Relaxed surfaces of WTi19Li9Na2B48 (P6/mmm)

Miller indices refer to the conventional cell with roughly a = 6.1 Å, c = 25.1 Å. A slab's termination, or an adsorbate's site, needn't be the most stable one. Unless it was free, the lattice is the bulk crystal's, which may come from another functional.

A (10-12) slab (240 B, 45 Li, 10 Na, 95 Ti and 5 W atoms), relaxed in r2SCAN:
395
Lattice="6.0522 0 0 0 27.3097 0 0 0 39.0194" pbc="T T F"
Ti 4.474 26.333 7.594
Ti 2.965 5.881 7.68
Ti 5.994 5.881 7.681
B 1.458 17.486 7.734
B 4.484 17.491 7.729
B 1.453 4.239 7.849
Na 4.459 11.974 7.834
B 2.985 24.676 7.778
B 5.979 24.688 7.795
B 4.478 4.243 7.85
B 2.972 17.324 8.174
B 5.997 17.322 8.174
B 4.486 24.197 8.31
B 1.458 24.326 8.366
B 2.966 3.803 8.5
B 5.991 3.805 8.502
Li 2.959 8.732 8.616
Li 5.998 8.733 8.618
Li 1.457 15.448 8.582
Li 4.485 15.484 8.605
Ti 2.958 22.503 8.677
Ti 6.009 22.495 8.673
Ti 1.448 2.031 8.798
Ti 4.481 2.023 8.817
B 1.459 20.784 8.849
B 4.484 20.805 8.849
B 2.984 0.266 8.911
B 5.975 0.262 8.907
B 1.453 6.997 8.939
B 4.479 6.999 8.941
B 2.972 20.361 9.502
B 5.997 20.356 9.494
Li 1.432 11.713 9.674
B 1.454 27.221 9.656
B 4.486 27.226 9.728
B 2.967 6.759 9.765
B 5.992 6.758 9.765
Ti 1.458 18.557 9.755
Ti 4.485 18.555 9.754
B 2.971 16.673 9.876
B 5.997 16.673 9.876
W 2.958 25.445 9.905
Ti 6.01 25.439 9.904
B 1.458 23.604 10.043
B 4.488 23.593 10.049
Ti 1.453 4.977 10.052
Ti 4.479 4.975 10.051
B 2.964 3.159 10.177
B 5.995 3.161 10.18
B 1.459 16.359 10.685
B 4.484 16.358 10.687
Li 2.97 14.633 10.928
Li 5.998 14.633 10.928
B 2.97 23.265 10.863
B 5.999 23.283 10.863
B 1.454 2.838 10.988
B 4.48 2.84 10.992
Li 1.454 7.813 11.092
Li 4.48 7.809 11.139
Na 4.454 11.094 11.132
Ti 1.461 21.47 11.074
Ti 4.484 21.474 11.068
Ti 2.961 1.026 11.173
Ti 6.001 1.03 11.176
B 2.972 19.66 11.164
B 5.997 19.66 11.163
B 1.457 26.56 11.342
B 2.967 6.137 11.426
B 5.993 6.137 11.426
B 4.487 26.554 11.356
B 1.459 19.295 11.962
B 4.484 19.294 11.962
Ti 2.971 17.473 12.114
Ti 5.998 17.47 12.112
B 6 26.19 12.133
B 1.454 5.809 12.236
B 4.48 5.807 12.235
B 2.969 26.209 12.152
B 1.458 15.676 12.297
B 4.484 15.669 12.296
Ti 1.457 24.394 12.312
Ti 4.481 24.39 12.316
Ti 2.966 3.996 12.435
Ti 5.995 3.993 12.434
B 2.97 22.594 12.485
B 5.998 22.581 12.471
B 1.456 2.177 12.611
B 4.482 2.174 12.611
Na 1.425 10.403 12.961
B 2.971 15.322 13.103
B 5.997 15.323 13.104
Li 1.458 13.639 13.302
Li 4.484 13.612 13.337
B 1.461 22.225 13.269
B 4.481 22.225 13.268
B 2.969 1.836 13.413
B 5.995 1.837 13.412
Ti 2.972 20.412 13.434
Ti 5.997 20.414 13.434
Ti 1.457 0.021 13.585
Ti 4.482 0.023 13.58
Li 2.969 6.827 13.617
Li 5.991 6.827 13.617
B 1.458 18.588 13.575
B 4.484 18.587 13.575
B 2.969 25.512 13.749
B 4.481 5.117 13.849
B 5.998 25.53 13.751
B 1.454 5.124 13.854
B 2.971 18.237 14.374
B 5.997 18.238 14.375
Ti 1.458 16.424 14.534
Ti 4.484 16.423 14.534
B 4.48 25.18 14.55
Li 4.454 9.751 14.566
B 1.461 25.182 14.551
B 2.968 4.775 14.658
B 5.995 4.777 14.658
B 2.97 14.622 14.704
B 5.997 14.621 14.704
Ti 2.97 23.358 14.716
W 5.997 23.358 14.711
Ti 1.456 2.977 14.843
Ti 4.482 2.976 14.841
B 1.461 21.53 14.875
B 4.481 21.53 14.874
B 2.97 1.159 15.022
B 5.996 1.157 15.021
B 1.457 14.27 15.508
B 4.484 14.275 15.51
Li 2.97 12.56 15.722
Li 5.996 12.561 15.722
B 2.971 21.197 15.673
B 5.997 21.177 15.669
B 1.457 0.813 15.821
B 4.483 0.815 15.822
Ti 1.457 19.369 15.823
Ti 4.484 19.369 15.824
Li 4.483 5.773 16.012
B 2.971 17.54 15.977
B 5.997 17.539 15.977
Ti 2.971 26.297 15.992
Ti 5.997 26.295 15.989
Li 1.456 5.768 16.055
Na 1.423 9.027 16.179
B 1.461 24.491 16.16
B 4.48 24.491 16.16
B 2.97 4.089 16.27
B 5.995 4.088 16.269
B 1.458 17.195 16.78
B 4.484 17.195 16.78
Ti 2.971 15.372 16.941
Ti 5.997 15.374 16.942
B 2.971 24.127 16.948
B 5.997 24.142 16.96
B 1.457 3.742 17.075
B 4.482 3.747 17.076
B 1.457 13.571 17.114
B 4.484 13.577 17.116
Ti 1.458 22.315 17.113
Ti 4.484 22.315 17.114
Ti 2.97 1.946 17.261
Ti 5.996 1.949 17.262
B 2.971 20.486 17.261
B 5.997 20.502 17.273
B 1.457 0.127 17.429
B 4.483 0.128 17.43
Na 4.448 8.332 17.907
B 2.97 13.228 17.919
B 5.997 13.227 17.918
Li 4.484 11.548 18.12
B 1.454 20.139 18.061
B 4.488 20.138 18.061
Li 1.458 11.536 18.163
Ti 2.971 18.329 18.228
Ti 5.997 18.327 18.228
B 2.97 27.091 18.229
B 5.996 27.089 18.229
B 1.457 16.498 18.384
B 4.484 16.498 18.384
Ti 1.457 25.26 18.393
Ti 4.484 25.261 18.392
Li 2.968 4.764 18.464
Li 5.996 4.764 18.465
B 5.997 23.434 18.55
B 2.971 23.454 18.554
B 1.457 3.053 18.687
B 4.483 3.058 18.69
B 2.971 16.152 19.186
B 5.997 16.151 19.185
Ti 1.457 14.333 19.351
Ti 4.483 14.332 19.35
B 1.454 23.106 19.354
B 4.487 23.106 19.354
B 2.971 2.708 19.492
B 5.996 2.707 19.492
Li 1.427 7.619 19.51
B 2.971 12.53 19.527
B 5.996 12.531 19.527
W 2.971 21.274 19.51
Ti 5.997 21.274 19.51
Ti 1.457 0.905 19.668
Ti 4.483 0.907 19.669
B 1.454 19.442 19.666
B 4.487 19.442 19.666
B 2.971 26.396 19.834
B 5.997 26.397 19.835
B 1.457 12.186 20.333
B 4.483 12.18 20.329
B 2.971 19.094 20.466
B 5.997 19.114 20.47
Li 2.968 10.474 20.555
Li 5.996 10.474 20.555
Ti 1.457 17.288 20.626
Ti 4.484 17.287 20.628
B 1.457 26.05 20.635
B 4.484 26.05 20.635
B 2.97 15.457 20.791
B 5.996 15.459 20.791
Ti 2.971 24.219 20.791
Ti 5.997 24.221 20.792
Li 1.458 3.702 20.856
Li 4.484 3.69 20.899
B 1.454 22.409 20.958
B 4.488 22.409 20.958
B 2.97 2.01 21.1
B 5.997 2.011 21.101
Na 4.448 6.906 21.113
B 1.457 15.111 21.59
B 4.483 15.11 21.589
B 5.997 22.046 21.747
Ti 2.97 13.292 21.758
Ti 5.996 13.289 21.758
B 2.971 22.062 21.758
B 1.457 1.667 21.905
B 4.484 1.661 21.904
B 1.457 11.496 21.944
B 4.482 11.491 21.943
Ti 1.458 20.233 21.906
Ti 4.484 20.233 21.906
B 2.971 18.421 22.071
B 5.997 18.405 22.059
Ti 2.971 27.176 22.078
Ti 5.997 27.174 22.077
B 1.458 25.353 22.239
B 4.484 25.353 22.239
B 2.97 11.149 22.75
Na 1.423 6.211 22.841
B 5.995 11.15 22.75
B 1.461 18.057 22.86
B 4.48 18.057 22.859
Li 1.456 9.47 22.965
Li 4.483 9.465 23.007
Ti 2.971 16.25 23.028
Ti 5.997 16.253 23.03
B 2.971 25.008 23.042
B 5.997 25.009 23.042
B 1.457 14.425 23.198
B 4.483 14.423 23.197
Ti 1.457 23.179 23.196
Ti 4.484 23.179 23.196
Li 2.97 2.678 23.297
Li 5.996 2.678 23.298
B 2.971 21.35 23.346
B 5.997 21.371 23.35
B 1.457 0.968 23.512
B 4.484 0.963 23.509
B 2.97 14.079 23.997
B 5.996 14.081 23.998
B 1.461 21.018 24.145
B 4.481 21.018 24.145
Ti 1.456 12.261 24.177
Ti 4.482 12.262 24.179
B 2.97 0.616 24.315
B 5.997 0.617 24.315
Ti 2.97 19.19 24.303
W 5.997 19.19 24.309
B 2.968 10.463 24.362
B 5.995 10.461 24.361
Li 4.454 5.487 24.454
B 1.461 17.366 24.468
B 4.48 17.367 24.47
Ti 1.458 26.124 24.485
Ti 4.484 26.124 24.485
B 2.971 24.311 24.645
B 5.997 24.309 24.645
B 1.454 10.114 25.166
B 4.481 10.121 25.171
B 2.969 17.036 25.27
B 5.998 17.018 25.268
Li 2.969 8.411 25.402
Li 5.991 8.411 25.403
Ti 1.457 15.217 25.434
Ti 4.482 15.215 25.44
B 1.458 23.96 25.445
B 4.484 23.96 25.445
B 2.969 13.402 25.607
B 5.995 13.401 25.607
Ti 2.972 22.136 25.585
Ti 5.997 22.134 25.585
Li 1.458 1.599 25.717
Li 4.484 1.627 25.682
B 1.461 20.323 25.751
B 4.481 20.323 25.752
B 2.971 27.226 25.917
B 5.997 27.225 25.916
Na 1.425 4.835 26.058
B 1.456 13.062 26.409
B 4.482 13.064 26.408
B 2.97 19.954 26.534
B 5.998 19.967 26.548
Ti 2.966 11.242 26.584
Ti 5.995 11.245 26.586
Ti 1.457 18.153 26.707
Ti 4.481 18.157 26.703
B 1.458 26.872 26.722
B 4.484 26.879 26.723
B 1.454 9.429 26.784
B 4.48 9.432 26.784
B 2.969 16.339 26.867
B 6 16.358 26.886
Ti 2.971 25.075 26.906
Ti 5.998 25.078 26.907
B 1.459 23.252 27.057
B 4.484 23.254 27.058
B 2.967 9.102 27.594
B 5.993 9.101 27.594
B 1.457 15.988 27.678
B 4.487 15.994 27.664
Ti 2.961 14.213 27.847
Ti 6.001 14.208 27.844
Na 4.454 4.145 27.887
Li 1.454 7.425 27.928
Li 4.48 7.43 27.88
Ti 1.461 21.078 27.945
B 2.972 22.888 27.855
B 5.997 22.887 27.857
B 1.454 12.4 28.031
B 4.48 12.398 28.027
Ti 4.484 21.074 27.952
Li 2.97 0.605 28.092
Li 5.998 0.606 28.091
B 2.97 19.283 28.156
B 5.999 19.265 28.157
B 1.459 26.188 28.334
B 4.484 26.19 28.333
B 2.964 12.079 28.842
B 5.995 12.077 28.839
Ti 1.453 10.261 28.968
Ti 4.479 10.263 28.968
B 1.458 18.943 28.976
B 4.488 18.955 28.971
W 2.958 17.103 29.114
Ti 6.01 17.109 29.116
B 2.971 25.875 29.143
B 5.997 25.875 29.143
Li 1.432 3.526 29.345
B 2.967 8.479 29.255
B 5.992 8.48 29.255
B 4.486 15.322 29.291
Ti 1.458 23.99 29.265
Ti 4.485 23.993 29.265
B 1.454 15.327 29.363
B 2.972 22.187 29.517
B 5.997 22.192 29.526
B 1.453 8.241 30.08
B 4.479 8.239 30.078
B 2.984 14.972 30.109
B 5.975 14.976 30.112
Ti 1.448 13.207 30.221
Ti 4.481 13.215 30.202
B 4.484 21.743 30.17
B 1.459 21.764 30.17
Ti 2.958 20.045 30.343
Ti 6.009 20.053 30.346
Li 2.959 6.506 30.403
Li 5.998 6.505 30.401
Li 1.457 27.1 30.437
Li 4.485 27.064 30.414
B 2.966 11.435 30.52
B 5.991 11.433 30.517
B 1.458 18.222 30.653
B 4.486 18.351 30.71
B 2.972 25.224 30.845
B 5.997 25.226 30.846
Na 4.459 3.265 31.186
B 1.453 10.999 31.171
B 4.478 10.995 31.169
B 2.985 17.872 31.241
B 5.979 17.86 31.225
Ti 2.965 9.358 31.339
Ti 5.994 9.357 31.338
B 1.458 25.062 31.286
B 4.484 25.057 31.291
Ti 4.474 16.215 31.425

A (11-21) slab (192 B, 36 Li, 8 Na, 76 Ti and 4 W atoms), relaxed in r2SCAN with the first 120 atoms held:
316
Lattice="10.4828 0 0 5.2414 25.3985 0 0 0 26.6595" pbc="T T F"
Li 5.241 8.704 11.174
Li 10.483 8.699 11.174
Ti 7.862 21.31 11.163
Ti 13.103 21.31 11.163
B 9.607 22.893 11.349
B 11.359 22.893 11.349
B 6.117 22.892 11.357
B 14.848 22.892 11.357
Na 3.494 11.798 11.546
Na 6.989 11.798 11.546
Li 10.483 11.798 11.546
Ti 7.862 24.497 11.546
Ti 13.103 24.497 11.546
B 0.876 0.702 11.742
B 4.366 0.703 11.734
B 6.117 0.703 11.734
B 9.607 0.702 11.742
Ti 2.621 2.286 11.928
Ti 7.862 2.286 11.928
Li 5.241 14.892 11.917
Li 10.483 14.897 11.917
B 0.874 3.888 12.121
B 4.368 3.889 12.12
B 6.115 3.889 12.12
B 9.609 3.888 12.121
B 3.494 16.355 12.092
B 6.989 16.355 12.092
B 8.735 16.36 12.093
B 12.23 16.36 12.093
Ti 2.621 5.483 12.312
Ti 7.862 5.483 12.312
Ti 5.241 17.933 12.282
Ti 10.483 17.93 12.281
B 4.368 7.056 12.5
B 6.115 7.056 12.5
B 9.609 7.056 12.501
B 11.357 7.056 12.501
B 6.989 19.525 12.473
B 8.735 19.527 12.473
B 12.23 19.527 12.473
B 13.977 19.525 12.473
Li 2.621 8.524 12.677
Li 7.862 8.524 12.677
Ti 5.241 21.13 12.665
Ti 10.483 21.132 12.666
B 6.989 22.732 12.858
B 8.731 22.713 12.855
B 12.234 22.713 12.855
B 13.977 22.732 12.858
Ti 5.241 24.317 13.048
W 10.483 24.317 13.048
B 1.747 0.503 13.238
B 3.49 0.523 13.24
B 6.993 0.523 13.24
B 8.736 0.503 13.238
Ti 5.241 2.103 13.43
Ti 10.483 2.105 13.43
Li 7.862 14.712 13.419
Li 13.103 14.712 13.419
B 1.747 3.71 13.623
B 3.494 3.708 13.623
B 6.989 3.708 13.623
B 8.736 3.71 13.623
B 4.368 16.179 13.595
B 6.115 16.179 13.595
B 9.609 16.179 13.596
B 11.357 16.179 13.596
Ti 5.241 5.306 13.814
Ti 10.483 5.302 13.814
Ti 7.862 17.753 13.784
Ti 13.103 17.753 13.784
B 1.747 6.88 14.003
B 3.494 6.876 14.003
B 6.989 6.876 14.003
B 8.736 6.88 14.003
B 4.368 19.347 13.975
B 6.115 19.347 13.975
B 9.609 19.347 13.976
B 11.357 19.347 13.976
Li 5.241 8.338 14.178
Li 10.483 8.343 14.179
Ti 7.862 20.95 14.168
Ti 13.103 20.95 14.168
B 6.117 22.533 14.354
B 9.607 22.532 14.361
B 11.359 22.532 14.361
B 14.848 22.533 14.354
Li 5.241 11.437 14.55
Na 8.736 11.437 14.55
Na 12.23 11.437 14.55
Ti 7.862 24.137 14.55
Ti 13.103 24.137 14.55
B 0.876 0.343 14.739
B 4.366 0.342 14.746
B 6.117 0.342 14.746
B 9.607 0.343 14.739
Ti 2.621 1.925 14.933
Ti 7.862 1.925 14.933
Li 5.241 14.536 14.922
Li 10.483 14.531 14.921
B 0.874 3.528 15.125
B 4.368 3.528 15.125
B 6.115 3.528 15.125
B 9.609 3.528 15.125
B 3.494 15.999 15.098
B 6.989 15.999 15.098
B 8.736 15.994 15.097
B 12.23 15.994 15.097
Ti 2.621 5.122 15.316
Ti 7.862 5.122 15.316
Ti 5.241 17.569 15.286
Ti 10.483 17.572 15.286
B 4.368 6.695 15.505
B 6.115 6.695 15.505
B 9.609 6.695 15.505
B 11.357 6.695 15.505
B 6.989 19.166 15.478
B 8.736 19.165 15.477
B 12.23 19.165 15.477
B 13.977 19.166 15.478
Li 7.848 15.687 7.219
Li 13.118 15.687 7.219
Ti 5.241 2.838 7.52
Ti 10.483 2.848 7.521
B 1.77 4.3 7.634
B 3.472 4.303 7.638
B 7.011 4.303 7.638
B 8.713 4.3 7.634
B 4.461 16.935 7.669
B 6.021 16.935 7.669
B 9.703 16.918 7.67
B 11.263 16.918 7.67
Ti 5.241 5.9 7.803
Ti 10.483 5.897 7.801
Ti 7.862 18.614 7.783
Ti 13.103 18.614 7.783
Li 5.241 8.89 7.968
Li 10.483 8.868 7.972
B 4.394 20.113 7.991
B 6.088 20.113 7.991
B 9.635 20.113 7.99
B 11.331 20.113 7.99
B 1.838 7.533 8.061
B 3.404 7.526 8.062
B 7.079 7.526 8.062
B 8.644 7.533 8.061
Ti 7.859 21.709 8.156
Ti 13.107 21.709 8.156
B 6.096 23.308 8.359
B 9.63 23.306 8.366
B 11.336 23.306 8.366
B 14.869 23.308 8.359
Na 8.653 12.006 8.504
Na 12.313 12.006 8.504
Ti 7.858 24.819 8.54
Ti 13.108 24.819 8.54
B 0.855 1.091 8.722
B 4.386 1.106 8.73
B 6.096 1.106 8.73
B 9.628 1.091 8.722
Ti 2.62 2.593 8.944
Ti 7.863 2.593 8.944
Li 5.241 12.171 8.875
Li 10.483 15.249 8.95
Li 5.241 15.276 8.946
B 3.485 16.771 9.035
B 6.998 16.771 9.035
B 8.724 16.762 9.034
B 12.241 16.762 9.034
B 0.874 4.204 9.119
B 4.368 4.205 9.119
B 6.115 4.205 9.119
B 9.609 4.204 9.119
Ti 2.62 5.755 9.294
Ti 7.863 5.755 9.294
Ti 5.241 18.355 9.304
Ti 10.483 18.353 9.3
B 4.375 7.369 9.438
B 6.107 7.369 9.438
B 9.616 7.368 9.437
B 11.349 7.368 9.437
B 6.99 19.927 9.455
B 8.734 19.928 9.454
B 12.232 19.928 9.454
B 13.975 19.927 9.455
Ti 5.241 21.526 9.633
Ti 10.483 21.524 9.627
Li 2.624 8.866 9.682
Li 7.859 8.866 9.682
B 6.991 23.081 9.835
B 8.736 23.099 9.832
B 12.23 23.099 9.832
B 13.974 23.081 9.835
W 5.241 24.689 10.001
Ti 10.483 24.687 10.008
B 3.5 0.847 10.204
B 6.983 0.847 10.204
B 1.748 0.862 10.209
B 8.734 0.862 10.209
Li 7.857 15.093 10.363
Li 13.109 15.093 10.363
Ti 10.483 2.444 10.458
Ti 5.241 2.452 10.458
B 1.746 4.041 10.626
B 3.495 4.042 10.625
B 6.987 4.042 10.625
B 8.737 4.041 10.626
B 4.374 16.566 10.58
B 6.109 16.566 10.58
B 9.616 16.561 10.579
B 11.35 16.561 10.579
Ti 5.241 5.648 10.797
Ti 10.483 5.651 10.796
Ti 7.863 18.129 10.762
Ti 13.103 18.129 10.762
B 1.754 7.216 10.981
B 3.488 7.222 10.983
B 6.995 7.222 10.983
B 8.728 7.216 10.981
B 4.364 19.728 10.972
B 6.118 19.728 10.972
B 9.606 19.729 10.971
B 11.359 19.729 10.971
Li 2.617 8.163 15.72
Li 7.866 8.163 15.72
Ti 5.241 20.773 15.651
Ti 10.483 20.772 15.653
B 6.985 22.34 15.854
B 13.98 22.34 15.854
B 8.737 22.359 15.858
B 12.229 22.359 15.858
W 5.241 23.955 16.064
Ti 10.483 23.96 16.051
B 3.488 0.141 16.26
B 6.995 0.141 16.26
B 1.741 0.159 16.274
B 8.741 0.159 16.274
Li 7.867 14.342 16.376
Li 13.099 14.342 16.376
Ti 5.241 1.731 16.458
Ti 10.483 1.739 16.452
B 1.746 3.333 16.631
B 3.494 3.328 16.635
B 6.989 3.328 16.635
B 8.737 3.333 16.631
B 4.379 15.836 16.644
B 6.104 15.836 16.644
B 9.621 15.836 16.645
B 11.345 15.836 16.645
Ti 5.241 4.906 16.792
Ti 10.483 4.908 16.783
Ti 7.862 17.435 16.77
Ti 13.103 17.435 16.77
B 4.37 19.001 16.99
B 6.112 19.001 16.99
B 9.614 19.003 16.994
B 11.352 19.003 16.994
B 1.757 6.489 17.051
B 3.482 6.497 17.051
B 7.001 6.497 17.051
B 8.726 6.489 17.051
Li 5.241 8.005 17.135
Li 10.483 7.975 17.142
Li 10.483 11.056 17.213
Ti 7.866 20.594 17.207
Ti 13.1 20.594 17.207
B 6.114 22.147 17.373
B 14.852 22.147 17.373
B 9.607 22.161 17.356
B 11.358 22.161 17.356
Ti 7.855 23.731 17.532
Ti 13.11 23.731 17.532
Na 3.403 11.253 17.606
Na 7.08 11.253 17.606
B 9.616 25.377 17.788
B 11.35 25.377 17.788
B 0.863 0.002 17.851
B 9.62 0.002 17.851
Ti 2.625 1.583 17.966
Ti 7.858 1.583 17.966
B 3.4 15.652 18.005
B 7.083 15.652 18.005
B 8.645 15.661 18.008
B 12.321 15.661 18.008
B 0.845 3.15 18.095
B 4.396 3.148 18.099
B 6.087 3.148 18.099
B 9.638 3.15 18.095
Li 5.241 14.332 18.085
Li 10.483 14.312 18.096
Ti 2.618 4.661 18.308
Ti 7.865 4.661 18.308
Ti 5.241 17.323 18.299
Ti 10.483 17.323 18.299
B 4.46 6.336 18.416
B 6.023 6.336 18.416
B 9.701 6.318 18.42
B 11.265 6.318 18.42
B 7.011 18.83 18.458
B 8.709 18.84 18.459
B 12.257 18.84 18.459
B 13.955 18.83 18.458
Ti 5.241 20.407 18.68
Ti 10.483 20.44 18.673
B 7.002 22.002 18.835
B 13.964 22.002 18.835
Li 2.606 7.571 18.874
Li 7.877 7.571 18.874
B 8.72 22.047 18.88
B 12.246 22.047 18.88
W 10.483 23.542 18.912
Ti 5.241 23.497 19.017
B 7.162 25.157 19.1
B 13.803 25.157 19.1
B 8.727 25.036 19.208
B 12.238 25.036 19.208
